Relaxed structures from a DFT study of an N dangling bond (backed by two Ga and one Al) near the interface of Si3N4 on the polar faces of Al0.25Ga0.75N

They can include metastable forms and reference structures, such as a clean host or a free molecule. Learned potentials proposed many of the starting structures, and made any amorphous part.

A periodic cell (Al20Ga55H20N146Si50, charge -1), relaxed in r2SCAN:
291
Lattice="11.4786 0 0 -0.4415 11.4701 0 -0.3003 -0.2072 23.7841" pbc="T T T"
H 7.257 10.283 0.026
N 10.197 1.202 0.474
N 0.043 6.634 0.542
N 9.172 4.412 0.685
N 6.987 1.978 0.791
N 3.831 2.713 0.841
N 0.747 3.522 0.843
N 6.086 5.023 0.775
N 2.123 8.902 0.846
N 10.564 9.684 0.823
N 4.301 11.082 0.782
N 8.306 7.374 0.927
N 1.635 0.419 0.951
N 3.099 5.799 0.962
N 5.237 8.031 1.013
N 7.467 10.415 1.006
Ga 8.735 2.501 1.243
Ga 10.13 7.861 1.331
Al 9.239 10.961 1.309
Ga 6.536 0.265 1.42
Ga 3.365 0.884 1.439
Al 0.403 1.679 1.356
Ga 5.688 3.196 1.401
Ga 10.95 4.878 1.401
Ga 7.822 5.584 1.446
Al 4.767 6.331 1.439
Ga 1.803 7.056 1.374
Al 0.846 10.185 1.413
Ga 2.583 4.1 1.466
Ga 6.915 8.608 1.521
Ga 3.949 9.279 1.468
N 9.227 10.942 3.231
N 0.353 1.755 3.273
N 8.789 2.515 3.255
N 10.962 4.846 3.315
N 10.106 7.841 3.294
N 0.853 10.079 3.327
N 6.526 0.204 3.374
N 3.487 0.958 3.388
N 5.662 3.312 3.363
N 2.568 4.048 3.415
N 7.821 5.545 3.374
N 4.808 6.292 3.406
N 1.734 7.113 3.38
N 3.874 9.342 3.441
N 6.973 8.619 3.471
Ga 1.683 0.444 3.913
Ga 10.094 1.24 3.938
Ga 6.994 2.006 3.926
Ga 9.197 4.289 3.948
Al 3.042 5.823 3.924
Al 5.211 8.075 3.944
Ga 10.542 9.649 3.924
Ga 3.901 2.752 3.987
Ga 0.8 3.516 3.965
Al 6.079 5.051 3.976
Ga -0.031 6.612 3.989
Ga 8.329 7.348 3.971
Al 2.138 8.861 3.993
Ga 7.454 10.426 3.961
Ga 4.338 11.136 4.028
N 1.691 0.46 5.894
N 10.095 1.226 5.896
N 6.987 1.956 5.905
N 3.893 2.75 5.936
N 0.771 3.542 5.925
N 9.252 4.297 5.904
N 6.109 5.035 5.868
N 2.989 5.84 5.859
N -0.035 6.556 5.946
N 8.338 7.354 5.918
N 5.188 8.127 5.868
N 2.154 8.851 5.904
N 10.532 9.651 5.883
N 7.421 10.459 5.925
N 4.368 11.134 5.991
Al 6.546 0.212 6.527
Ga 8.759 2.498 6.509
Ga 5.669 3.256 6.532
Ga 2.567 4.05 6.521
Al 10.98 4.801 6.52
Ga 7.873 5.556 6.494
Ga 4.773 6.325 6.495
Al 1.717 7.094 6.489
Ga 10.11 7.872 6.527
Ga 6.967 8.639 6.479
Al 3.895 9.361 6.502
Ga 0.828 10.144 6.544
Ga 9.206 10.914 6.538
Ga 3.453 0.961 6.559
Ga 0.383 1.736 6.555
N 6.536 0.215 8.437
N 10.99 4.79 8.421
N 7.826 5.552 8.435
N 1.724 7.095 8.384
N 6.943 8.624 8.439
N 3.921 9.327 8.405
N 3.42 1 8.529
N 0.416 1.699 8.532
N 8.757 2.501 8.457
N 5.629 3.281 8.496
N 2.609 4.004 8.488
N 4.826 6.315 8.47
N 10.106 7.911 8.475
N 0.845 10.192 8.524
N 9.211 10.914 8.496
Ga 9.198 4.311 9.027
Al 6.104 5.033 9.043
Ga -0.04 6.603 9.024
Ga 8.311 7.361 9.006
Al 5.221 8.089 9.018
Ga 10.086 1.234 9.107
Ga 6.979 1.997 9.089
Al 3.897 2.755 9.1
Ga 0.841 3.516 9.13
Ga 3.022 5.815 9.082
Ga 2.154 8.858 9.104
Ga 7.425 10.404 9.074
Ga 4.307 11.131 9.056
Al 1.717 0.453 9.167
Ga 10.559 9.692 9.185
N 6.127 5.002 10.942
N -0.018 6.643 10.95
N 8.342 7.381 10.92
N 5.209 8.087 10.91
N 3.901 2.765 11.003
N 9.193 4.313 10.953
N 2.964 5.842 11.036
N 7.429 10.41 11.042
N 4.262 11.048 11.002
N 1.686 0.455 11.097
N 10.067 1.296 11.055
N 7.038 1.981 11.065
N 0.817 3.495 11.134
N 2.178 8.807 11.078
N 10.558 9.755 11.21
Ga 10.966 4.867 11.525
Ga 6.463 0.166 11.585
Al 8.785 2.579 11.578
Ga 5.669 3.231 11.627
Ga 7.859 5.621 11.578
Ga 4.782 6.274 11.551
Ga 10.096 7.901 11.598
Ga 6.981 8.596 11.557
Al 3.927 9.267 11.6
Ga 3.477 0.968 11.707
Al 0.35 1.707 11.653
Al 1.669 7.072 11.673
Ga 2.603 4.059 11.78
Ga 9.129 11.024 11.751
Ga 0.942 10.117 11.866
H 0.225 1.513 13.232
H 3.73 1.126 13.288
N 6.092 0.009 13.419
N 8.941 2.947 13.385
N 6.977 8.284 13.447
N 10.791 5.204 13.453
N 8.072 5.773 13.497
N 5.004 6.114 13.452
N 1.392 7.154 13.547
N 9.989 7.819 13.494
N 4.056 8.696 13.553
N 5.573 3.146 13.725
N 2.949 4.28 13.656
N 9.02 -0.001 13.803
N 1.572 9.833 13.816
H 6.545 3.396 13.94
H -0.019 4.537 13.872
Si 9.145 4.568 13.934
H 4.259 9.631 13.946
Si 8.392 7.418 14.005
Si 5.487 7.622 14.042
Si -0.216 6.844 14.116
Si 4.552 4.66 14.21
H 0.441 2.653 14.295
Si 2.381 8.346 14.316
Si 5.599 1.345 14.444
H 9.319 10.974 14.353
Si 6.954 11.187 14.483
Si 8.837 1.723 14.564
N 0.549 3.392 15.003
N 7.257 1.389 15.14
Si 2.17 3.903 15.12
Si 0.894 10.607 15.11
N 1.523 0.809 15.375
N 10.668 10.652 15.533
N 9.199 4.323 15.602
N 3.367 2.742 15.705
N 8.462 7.861 15.713
N 4.656 0.467 15.769
N 10.093 1.839 15.767
N 5.686 7.66 15.753
N 6.586 10.181 15.787
N 4.705 4.841 15.942
N -0.386 6.796 15.868
Si 10.613 3.461 16.029
N 2.804 8.048 16.005
Si -0.103 0.812 16.138
Si 3.02 1.182 16.143
H 9.039 5.116 16.209
N 1.947 5.258 16.245
Si 7.033 8.593 16.297
Si 4.368 7.931 16.749
Si 4.536 3.35 16.838
Si 9.803 7.589 16.752
N 1.282 10.025 16.75
Si 5.268 10.87 16.782
H 6.426 2.074 16.925
Si 0.497 5.756 17.007
Si 3.44 5.399 17.056
Si -0.368 10.204 17.155
N 4.241 9.58 17.381
N 11.071 4.213 17.468
Si 2.506 9.167 17.455
N 5.696 2.374 17.578
H 6.813 6.051 17.697
N 2.591 1.359 17.789
N 10.297 8.921 17.794
N -0.146 0.322 17.861
N 9.398 6.437 17.943
N 6.852 0.129 18.03
N 4.052 6.706 17.952
N 7.083 8.774 18.008
N 3.489 4.008 18.051
H 2.044 0.619 18.202
N 0.606 6.752 18.441
H 8.732 2.146 18.535
Si 7.928 5.998 18.656
Si 7.371 10.367 18.738
Si 2.673 2.736 18.798
Si 10.06 3.892 18.911
Si 5.909 1.286 19.013
N 9.645 2.211 18.977
N 8.354 4.433 19.2
Si 10.569 6.516 19.228
N 2.104 8.853 19.189
Si 10.362 0.691 19.282
N 8.979 10.678 19.357
Si 10.108 9.301 19.501
Si 6.502 8.133 19.578
Si 4.277 6.286 19.683
N 4.975 -0.054 19.8
N 1.299 3.033 19.825
Si 1.604 7.272 19.799
N 10.931 4.981 19.932
N 3.818 2.304 19.977
N 5.423 4.907 20.013
N 2.564 5.864 20.128
N 7.501 6.871 20.105
N 4.893 7.934 20.119
N 6.401 2.484 20.231
N 9.901 7.775 20.17
N 6.644 9.761 20.174
Si 7.11 4.053 20.305
N 2.139 0.327 20.361
Si 1.721 10.071 20.437
Si 1.126 4.658 20.476
N -0.027 9.895 20.451
Si 4.894 3.377 20.619
Si 3.775 0.741 20.658
Si 4.787 9.749 20.667
Si 1.126 1.602 20.914
N 10.988 0.942 20.998
H -0.387 10.708 20.969
Si 8.698 7.386 21.331
N 0.704 7.371 21.414
H 0.164 8.236 21.375
N 3.142 9.895 21.522
Si 7.26 10.112 21.778
N 8.369 0.302 22.006
N 7.346 4.328 22.038
N 0.773 4.833 22.186
N 9.548 6.036 22.216
N 8.227 8.774 22.165
N 5.538 10.195 22.245
H 7.565 0.843 22.347
N 4.067 0.946 22.334
N 4.504 3.652 22.27
Si 9.806 1.266 22.382
N 1.665 2.301 22.398
N 10.108 3.044 22.379
H 5.466 6.152 22.398
Si -0.161 6.247 22.512
Si 8.954 4.412 22.696
Si 5.755 4.77 22.81
Si 4.055 10.83 22.824
Si 3.424 2.416 22.907
Si 0.37 3.355 22.905
H 1.908 8.666 23.61
H 10.209 9.452 23.582
H 7.928 7.315 23.702

A periodic cell (Al20Ga55H20N146Si50, net moment 1 μB), relaxed in r2SCAN:
291
Lattice="11.4786 0 0 -0.4415 11.4701 0 -0.3003 -0.2072 23.7841" pbc="T T T"
H 7.257 10.324 0.014
N 10.196 1.203 0.471
N 0.042 6.632 0.538
N 9.171 4.41 0.679
N 6.989 1.978 0.78
N 3.829 2.716 0.833
N 0.745 3.522 0.835
N 6.088 5.02 0.768
N 2.12 8.899 0.831
N 10.559 9.682 0.813
N 4.301 11.083 0.775
N 1.633 0.418 0.941
N 3.093 5.799 0.94
N 8.306 7.369 0.91
N 7.468 10.428 0.996
N 5.24 8.036 1.1
Ga 8.74 2.499 1.238
Al 0.401 1.68 1.35
Ga 10.141 7.858 1.324
Al 9.249 10.972 1.304
Ga 6.533 0.277 1.422
Ga 3.356 0.896 1.433
Ga 5.688 3.184 1.394
Ga 10.949 4.874 1.397
Ga 7.831 5.573 1.443
Al 4.756 6.243 1.449
Ga 1.791 7.05 1.369
Al 0.835 10.189 1.405
Ga 2.571 4.092 1.454
Ga 7.004 8.639 1.529
Ga 3.888 9.341 1.488
N 8.788 2.515 3.248
N 9.225 10.939 3.224
N 0.355 1.755 3.266
N 10.963 4.846 3.308
N 10.102 7.842 3.285
N 0.856 10.077 3.316
N 6.525 0.206 3.368
N 3.487 0.957 3.38
N 5.66 3.318 3.354
N 2.571 4.056 3.401
N 7.823 5.547 3.366
N 4.818 6.316 3.379
N 1.734 7.112 3.367
N 3.886 9.329 3.425
N 6.956 8.616 3.45
Ga 1.681 0.445 3.915
Ga 10.095 1.242 3.937
Ga 6.996 2.013 3.928
Ga 9.201 4.286 3.948
Al 3.033 5.826 3.927
Ga 10.543 9.65 3.924
Ga 3.9 2.755 3.985
Ga 0.801 3.517 3.964
Al 6.089 5.051 3.974
Ga -0.035 6.609 3.987
Ga 8.335 7.34 3.973
Al 5.213 8.079 3.994
Al 2.129 8.857 3.994
Ga 7.456 10.439 3.966
Ga 4.341 11.149 4.033
N 2.994 5.843 5.849
N 1.691 0.46 5.888
N 10.095 1.227 5.89
N 6.986 1.958 5.899
N 3.893 2.751 5.928
N 0.772 3.544 5.918
N 9.251 4.3 5.898
N 6.106 5.041 5.858
N -0.033 6.558 5.938
N 8.334 7.359 5.909
N 5.189 8.13 5.88
N 2.16 8.852 5.895
N 10.533 9.652 5.876
N 7.421 10.456 5.917
N 4.367 11.13 5.984
Al 6.546 0.213 6.529
Ga 8.76 2.499 6.511
Ga 5.667 3.258 6.533
Ga 2.567 4.05 6.523
Al 10.981 4.802 6.52
Ga 7.872 5.557 6.496
Ga 4.773 6.321 6.512
Al 1.718 7.095 6.491
Ga 10.112 7.874 6.529
Ga 6.973 8.643 6.498
Al 3.892 9.364 6.517
Ga 0.829 10.146 6.547
Ga 9.21 10.916 6.54
Ga 3.45 0.964 6.562
Ga 0.383 1.737 6.556
N 6.536 0.215 8.433
N 10.991 4.79 8.416
N 7.826 5.553 8.431
N 1.725 7.096 8.38
N 6.943 8.625 8.443
N 3.921 9.328 8.408
N 3.42 1.001 8.524
N 0.416 1.7 8.527
N 8.756 2.502 8.453
N 5.63 3.283 8.491
N 2.61 4.006 8.483
N 4.826 6.316 8.472
N 10.105 7.911 8.47
N 0.845 10.192 8.52
N 9.211 10.914 8.491
Ga 9.198 4.312 9.028
Al 6.106 5.033 9.049
Ga -0.04 6.603 9.026
Ga 8.313 7.36 9.012
Al 5.221 8.09 9.027
Ga 10.086 1.235 9.109
Ga 6.98 1.998 9.091
Al 3.897 2.756 9.103
Ga 0.84 3.517 9.133
Ga 3.02 5.814 9.089
Ga 2.153 8.857 9.111
Ga 7.426 10.407 9.082
Ga 4.308 11.133 9.063
Al 1.717 0.453 9.168
Ga 10.558 9.693 9.189
N 6.127 5.002 10.943
N -0.018 6.643 10.948
N 8.342 7.381 10.921
N 5.21 8.087 10.914
N 3.902 2.765 11.002
N 9.193 4.313 10.951
N 2.964 5.842 11.036
N 7.429 10.411 11.043
N 4.262 11.049 11.004
N 1.686 0.454 11.094
N 10.068 1.296 11.053
N 7.038 1.981 11.062
N 0.817 3.495 11.132
N 2.179 8.806 11.079
N 10.557 9.755 11.208
Ga 10.966 4.867 11.526
Ga 6.464 0.167 11.589
Al 8.785 2.579 11.578
Ga 5.669 3.23 11.63
Ga 7.859 5.621 11.582
Ga 4.782 6.273 11.556
Ga 10.097 7.901 11.601
Ga 6.982 8.596 11.562
Al 3.927 9.268 11.606
Ga 3.475 0.968 11.711
Al 0.351 1.707 11.655
Al 1.669 7.071 11.675
Ga 2.603 4.058 11.783
Ga 9.129 11.025 11.756
Ga 0.942 10.117 11.868
H 0.226 1.51 13.232
H 3.719 1.124 13.288
N 6.092 0.01 13.421
N 8.941 2.946 13.385
N 6.978 8.284 13.449
N 10.791 5.203 13.452
N 8.072 5.772 13.497
N 5.005 6.112 13.453
N 1.393 7.152 13.547
N 9.99 7.819 13.494
N 4.056 8.695 13.555
N 5.574 3.144 13.726
N 2.951 4.278 13.657
N 9.021 -0.002 13.802
N 1.572 9.833 13.814
H 6.547 3.395 13.941
H -0.018 4.536 13.872
Si 9.146 4.567 13.934
H 4.259 9.63 13.949
Si 8.393 7.417 14.006
Si 5.487 7.621 14.043
Si -0.215 6.843 14.116
Si 4.554 4.659 14.212
H 0.442 2.653 14.294
Si 2.381 8.345 14.316
Si 5.604 1.345 14.448
H 9.32 10.972 14.353
Si 6.955 11.185 14.484
Si 8.838 1.723 14.565
N 0.55 3.391 15.003
N 7.259 1.387 15.144
Si 2.171 3.901 15.12
Si 0.894 10.606 15.108
N 1.524 0.808 15.376
N 10.668 10.651 15.531
N 9.2 4.322 15.602
N 3.369 2.741 15.708
N 8.462 7.859 15.713
N 4.657 0.467 15.77
N 10.093 1.839 15.768
N 5.686 7.658 15.755
N 6.587 10.18 15.788
N 4.708 4.839 15.944
N -0.385 6.794 15.868
Si 10.614 3.46 16.027
N 2.804 8.048 16.006
Si -0.102 0.811 16.135
Si 3.022 1.18 16.143
H 9.04 5.116 16.209
N 1.949 5.255 16.247
Si 7.034 8.591 16.296
Si 9.803 7.587 16.749
Si 4.368 7.931 16.748
N 1.282 10.024 16.75
Si 4.539 3.348 16.839
Si 5.267 10.867 16.779
H 6.426 2.071 16.927
Si 0.498 5.754 17.005
Si 3.442 5.397 17.054
Si -0.369 10.201 17.151
N 4.242 9.579 17.385
N 11.072 4.211 17.469
Si 2.506 9.168 17.452
N 5.698 2.371 17.582
H 6.809 6.048 17.695
N 2.593 1.354 17.791
N 10.297 8.919 17.793
N -0.147 0.319 17.861
N 9.397 6.436 17.941
N 6.853 0.125 18.032
N 4.052 6.705 17.953
N 7.082 8.77 18.009
N 3.493 4.008 18.055
H 2.032 0.62 18.195
N 0.605 6.749 18.442
H 8.742 2.142 18.506
Si 7.927 5.995 18.65
Si 7.37 10.363 18.736
Si 2.67 2.736 18.794
Si 10.06 3.888 18.908
Si 5.916 1.282 19.012
N 9.64 2.208 18.979
N 8.353 4.432 19.199
Si 10.566 6.513 19.224
N 2.105 8.852 19.19
Si 10.359 0.687 19.276
N 8.977 10.674 19.361
Si 10.11 9.298 19.497
Si 6.5 8.128 19.573
Si 4.271 6.284 19.677
N 4.98 -0.058 19.812
N 1.294 3.03 19.822
Si 1.603 7.271 19.795
N 10.928 4.98 19.933
N 3.807 2.308 19.984
N 5.422 4.911 20.024
N 2.562 5.863 20.13
N 7.498 6.867 20.103
N 4.891 7.929 20.122
N 6.397 2.484 20.233
N 9.901 7.772 20.171
N 6.64 9.756 20.175
Si 7.107 4.053 20.297
N 2.14 0.323 20.365
Si 1.717 10.067 20.434
Si 1.123 4.657 20.469
N -0.029 9.892 20.453
Si 4.891 3.376 20.614
Si 3.773 0.744 20.653
Si 4.782 9.736 20.661
Si 1.125 1.6 20.908
N 10.985 0.94 20.997
H -0.389 10.704 20.969
Si 8.696 7.38 21.323
N 0.705 7.373 21.417
H 0.163 8.237 21.376
N 3.138 9.884 21.528
Si 7.263 10.098 21.772
N 8.366 0.29 22.01
N 7.343 4.332 22.036
N 0.773 4.832 22.183
N 9.546 6.034 22.217
N 8.218 8.757 22.175
H 7.561 0.833 22.344
N 4.07 0.945 22.332
N 4.503 3.655 22.27
N 5.534 10.159 22.262
Si 9.804 1.262 22.369
N 1.664 2.299 22.395
N 10.103 3.041 22.376
H 5.459 6.164 22.423
Si -0.163 6.245 22.5
Si 8.954 4.411 22.688
Si 5.757 4.765 22.797
Si 4.049 10.828 22.809
Si 3.42 2.416 22.896
Si 0.366 3.353 22.895
H 1.899 8.669 23.594
H 10.202 9.45 23.572
H 7.947 7.315 23.683

A periodic cell (Al20Ga55H20N146Si50, charge +1), relaxed in r2SCAN:
291
Lattice="11.4786 0 0 -0.4415 11.4701 0 -0.3003 -0.2072 23.7841" pbc="T T T"
H 7.254 10.296 0.017
N 10.195 1.203 0.468
N 0.04 6.634 0.538
N 9.17 4.411 0.68
N 6.986 1.978 0.787
N 3.829 2.716 0.835
N 0.744 3.524 0.838
N 6.083 5.024 0.77
N 2.121 8.903 0.833
N 10.56 9.684 0.811
N 4.298 11.083 0.777
N 8.301 7.371 0.917
N 1.635 0.425 0.963
N 3.09 5.801 0.987
N 5.231 8.035 1.039
N 7.464 10.418 0.998
Ga 8.736 2.501 1.245
Ga 10.126 7.863 1.329
Al 9.239 10.963 1.307
Ga 6.535 0.267 1.423
Ga 3.374 0.891 1.445
Al 0.388 1.688 1.358
Ga 5.688 3.195 1.403
Ga 10.944 4.878 1.403
Ga 7.826 5.579 1.448
Ga 1.777 7.07 1.381
Al 0.835 10.178 1.41
Ga 2.568 4.075 1.466
Al 4.782 6.306 1.454
Ga 6.943 8.619 1.519
Ga 3.926 9.302 1.474
N 8.788 2.514 3.249
N 9.225 10.94 3.224
N 0.355 1.754 3.268
N 10.961 4.845 3.311
N 10.104 7.841 3.287
N 0.854 10.08 3.317
N 6.524 0.205 3.369
N 3.484 0.957 3.385
N 5.661 3.312 3.358
N 2.57 4.056 3.406
N 7.82 5.544 3.369
N 4.808 6.295 3.391
N 1.736 7.11 3.368
N 3.878 9.336 3.43
N 6.962 8.615 3.458
Ga 1.68 0.444 3.925
Ga 10.092 1.238 3.939
Ga 6.996 2.007 3.933
Al 3.039 5.825 3.941
Ga 10.539 9.649 3.925
Ga 3.903 2.753 3.99
Ga 0.797 3.516 3.968
Ga 9.196 4.286 3.951
Al 6.084 5.048 3.98
Ga -0.037 6.609 3.99
Ga 8.33 7.343 3.971
Al 5.21 8.075 3.967
Al 2.135 8.863 3.994
Ga 7.454 10.428 3.962
Ga 4.34 11.14 4.031
N 1.69 0.459 5.894
N 10.095 1.226 5.892
N 6.987 1.956 5.903
N 3.892 2.75 5.931
N 0.773 3.541 5.921
N 9.252 4.296 5.9
N 6.107 5.036 5.865
N 2.99 5.84 5.859
N -0.033 6.556 5.94
N 8.335 7.355 5.911
N 5.187 8.126 5.871
N 2.156 8.85 5.897
N 10.533 9.65 5.877
N 7.42 10.455 5.919
N 4.366 11.131 5.985
Al 6.546 0.21 6.528
Ga 8.76 2.497 6.511
Ga 5.669 3.255 6.535
Ga 2.566 4.049 6.527
Al 10.98 4.8 6.52
Ga 7.873 5.555 6.495
Ga 4.774 6.322 6.506
Al 1.716 7.094 6.494
Ga 10.11 7.872 6.527
Ga 6.969 8.639 6.487
Al 3.893 9.36 6.509
Ga 0.828 10.143 6.548
Ga 9.207 10.914 6.537
Ga 3.451 0.961 6.562
Ga 0.381 1.735 6.558
N 6.535 0.212 8.434
N 10.991 4.788 8.419
N 7.826 5.551 8.433
N 1.724 7.093 8.385
N 6.943 8.622 8.44
N 3.921 9.326 8.406
N 3.421 0.999 8.528
N 0.417 1.698 8.531
N 8.757 2.499 8.455
N 5.629 3.279 8.496
N 2.61 4.003 8.49
N 4.825 6.313 8.474
N 10.105 7.908 8.471
N 0.845 10.191 8.524
N 9.212 10.913 8.492
Ga 9.198 4.309 9.025
Al 6.106 5.031 9.043
Ga -0.042 6.601 9.023
Ga 8.312 7.359 9.006
Al 5.221 8.088 9.02
Ga 10.087 1.233 9.107
Ga 6.981 1.993 9.086
Al 3.897 2.752 9.101
Ga 0.839 3.514 9.13
Ga 3.021 5.813 9.084
Ga 2.154 8.856 9.105
Ga 7.427 10.403 9.072
Ga 4.308 11.13 9.056
Al 1.717 0.452 9.168
Ga 10.558 9.69 9.181
N 6.128 5 10.943
N -0.018 6.641 10.95
N 8.342 7.38 10.92
N 5.21 8.084 10.914
N 3.902 2.762 11.008
N 9.193 4.311 10.952
N 2.967 5.837 11.043
N 7.432 10.407 11.039
N 4.262 11.046 11.003
N 1.689 0.454 11.101
N 10.07 1.295 11.055
N 7.04 1.977 11.064
N 0.819 3.495 11.137
N 2.178 8.803 11.079
N 10.558 9.752 11.206
Ga 10.964 4.866 11.521
Ga 4.787 6.272 11.546
Ga 6.467 0.16 11.578
Al 8.786 2.576 11.575
Ga 5.674 3.228 11.616
Ga 7.862 5.62 11.572
Ga 10.096 7.9 11.593
Ga 6.983 8.596 11.554
Al 3.927 9.265 11.597
Ga 3.48 0.962 11.707
Al 0.351 1.707 11.656
Al 1.668 7.069 11.669
Ga 9.132 11.022 11.744
Ga 2.605 4.053 11.766
Ga 0.94 10.115 11.855
H 0.23 1.524 13.238
H 3.752 1.13 13.291
N 6.1 -0.003 13.413
N 8.935 2.946 13.386
N 6.974 8.286 13.448
N 10.784 5.203 13.451
N 8.066 5.774 13.496
N 5.005 6.109 13.456
N 9.988 7.814 13.492
N 1.397 7.138 13.551
N 4.053 8.69 13.556
N 5.58 3.14 13.735
N 2.968 4.272 13.672
N 9.025 -0.004 13.799
N 1.565 9.821 13.815
H 6.558 3.383 13.938
H -0.027 4.534 13.865
Si 9.14 4.566 13.933
H 4.257 9.627 13.944
Si 8.389 7.42 14.005
Si 5.486 7.627 14.042
Si -0.22 6.838 14.114
Si 4.584 4.652 14.221
H 0.444 2.665 14.293
Si 2.381 8.342 14.313
H 9.326 10.97 14.347
Si 5.613 1.335 14.426
Si 6.963 11.176 14.476
Si 8.839 1.718 14.559
N 0.545 3.402 15.007
N 7.259 1.379 15.138
Si 2.153 3.926 15.138
Si 0.89 10.601 15.106
N 1.526 0.806 15.37
N 10.666 10.653 15.531
N 9.194 4.328 15.604
N 3.344 2.766 15.724
N 8.462 7.86 15.713
N 4.657 0.483 15.76
N 10.092 1.842 15.767
N 5.686 7.657 15.755
N 6.585 10.178 15.786
N -0.385 6.798 15.869
Si 10.605 3.465 16.03
N 4.72 4.841 15.952
N 2.807 8.047 16.008
Si -0.105 0.813 16.132
Si 3.023 1.18 16.128
H 9.032 5.124 16.206
N 1.952 5.272 16.256
Si 7.034 8.591 16.296
N 1.279 10.024 16.747
Si 4.55 3.356 16.845
Si 9.803 7.59 16.75
Si 4.372 7.935 16.75
Si 5.272 10.877 16.771
H 6.431 2.071 16.924
Si 0.491 5.762 17.01
Si 3.449 5.407 17.06
Si -0.371 10.205 17.152
N 4.236 9.59 17.372
N 11.072 4.216 17.47
Si 2.501 9.17 17.454
N 5.696 2.363 17.577
H 6.813 6.051 17.696
N 2.596 1.358 17.781
N 10.296 8.922 17.794
N -0.141 0.324 17.861
N 9.401 6.441 17.948
N 6.85 0.127 18.028
N 4.059 6.711 17.957
N 7.081 8.773 18.008
N 3.494 4.007 18.051
H 1.986 0.641 18.151
N 0.605 6.754 18.445
H 8.747 2.145 18.502
Si 7.93 5.996 18.652
Si 7.371 10.366 18.735
Si 2.671 2.732 18.797
Si 10.062 3.891 18.911
Si 5.913 1.279 19.015
N 9.644 2.212 18.977
N 8.358 4.435 19.202
Si 10.57 6.516 19.232
N 2.107 8.853 19.187
Si 10.362 0.692 19.278
N 8.978 10.68 19.356
Si 10.107 9.306 19.496
Si 6.505 8.136 19.574
Si 4.278 6.291 19.685
N 4.982 -0.059 19.81
N 1.303 3.032 19.827
Si 1.606 7.273 19.795
N 10.937 4.982 19.935
N 3.821 2.303 19.97
N 5.423 4.911 20.012
N 2.567 5.866 20.128
N 7.505 6.873 20.105
N 4.896 7.934 20.122
N 6.4 2.487 20.224
N 9.898 7.778 20.174
N 6.644 9.762 20.174
Si 7.116 4.051 20.302
N 2.14 0.327 20.354
Si 1.719 10.071 20.432
Si 1.132 4.659 20.475
N -0.028 9.892 20.45
Si 4.892 3.38 20.614
Si 3.774 0.742 20.653
Si 4.785 9.739 20.666
Si 1.124 1.598 20.91
N 10.986 0.939 20.996
H -0.391 10.701 20.974
Si 8.695 7.383 21.335
N 0.695 7.37 21.407
H 0.167 8.242 21.377
N 3.138 9.891 21.523
Si 7.264 10.113 21.774
N 8.365 0.301 22.006
N 7.344 4.327 22.035
N 0.781 4.834 22.189
N 9.547 6.033 22.214
N 8.22 8.77 22.169
N 4.069 0.947 22.33
N 4.499 3.657 22.267
N 5.535 10.182 22.251
H 7.563 0.838 22.36
Si 9.804 1.265 22.377
N 1.662 2.293 22.4
N 10.108 3.045 22.374
H 5.463 6.156 22.402
Si -0.165 6.245 22.509
Si 8.953 4.41 22.694
Si 5.757 4.769 22.805
Si 4.049 10.83 22.819
Si 3.422 2.415 22.901
Si 0.364 3.353 22.9
H 1.904 8.666 23.596
H 10.203 9.45 23.572
H 7.929 7.309 23.691
